Crystal record: Bi2O2ClI (P4mm)

Bi2O2ClI was modelled from La2O2ClI (P4mm; itself a constructed crystal) by replacing La by Bi.

Method
VASP relaxed the cell in r2SCAN, with PBE PAW potentials (O, Cl, I, Bi_d), a 520 eV cutoff, Gaussian smearing of 0.02 eV. That geometry also served for the hybrid HSE06 (VASP).

Computing times, on virtual CPUs of a shared Intel Xeon server
Method | k-points | One run
r2SCAN (VASP) | 6×6×3 | not given
MS2 (GPAW) | 6×6×3 | 3.8 min on 2 CPUs
mBEEF (VASP) | 6×6×3 | not given
HSE06 (VASP) | 3×3×2 | not given
HSE12s (VASP) | 3×3×2 | not given
One run is the wall time to compute the 6-atom cell from scratch, at fixed geometry with those k-points, plus any analysis of its bands, orbitals and charges, which differs between methods.

Spin-orbit coupling is left out of the properties listed below, though the crystal holds Bi and I. The formation energy's elemental references include the I2 molecule. For the thermal conductivity, force constants were fitted to randomly displaced supercells, with k-meshes of their own, for the phonons' Boltzmann equation with three-phonon, four-phonon and isotope scattering. The crystal is perfect, ordered and at its 0 K volume, and conduction and scattering by electrons are left out. With r2SCAN or PBEsol, half of about 90 measured crystals came within a fifth and nine in ten within a factor of 2, not counting the softest and most anharmonic, for which no value is given. Heat that tunnels between modes is added, by Wigner's formula. Where no program gave Born charges under r2SCAN, PBEsol's were used, which in eleven tests changed a value by up to 4%. Where vibrations are sensitive to thermal motion, as here, PBEsol has typically come out a sixth too low. A random alloy can conduct several times less than an ordered one, and tens of times less if its masses differ widely.

Structure
The crystal is tetragonal (P4mm). Its primitive cell in fractional coordinates:
a, b, c = 3.948, 3.948, 8.646 Å; α, β, γ = 90°, 90°, 90°
O 0.5 0 0.1475
O 0 0.5 0.1475
Cl 0.5 0.5 0.8479
I 0 0 0.5084
Bi 0 0 0.0038
Bi 0.5 0.5 0.2915

Stability
At 0 K, r2SCAN finds no imaginary vibration at the zone centre.

Properties
Method | Band gap (eV) | Formation energy (eV/atom) | Volume per atom (Å³) | Mean lattice thermal conductivity at 300 K (W/(m K))
r2SCAN | 1.83 | −1.273 | 22.45 | 2.03
HSE06 | 2.29 | n/a | n/a | n/a

In r2SCAN the gap is indirect; the valence edge is mainly I p; the conduction edge is mainly Bi p. Local-orbital PBEsol in the program PySCF disagrees on the band gap, giving 1.24 eV. The machine-learned potential PET-OMAD-S has no result, as it relaxes the parent to another structure.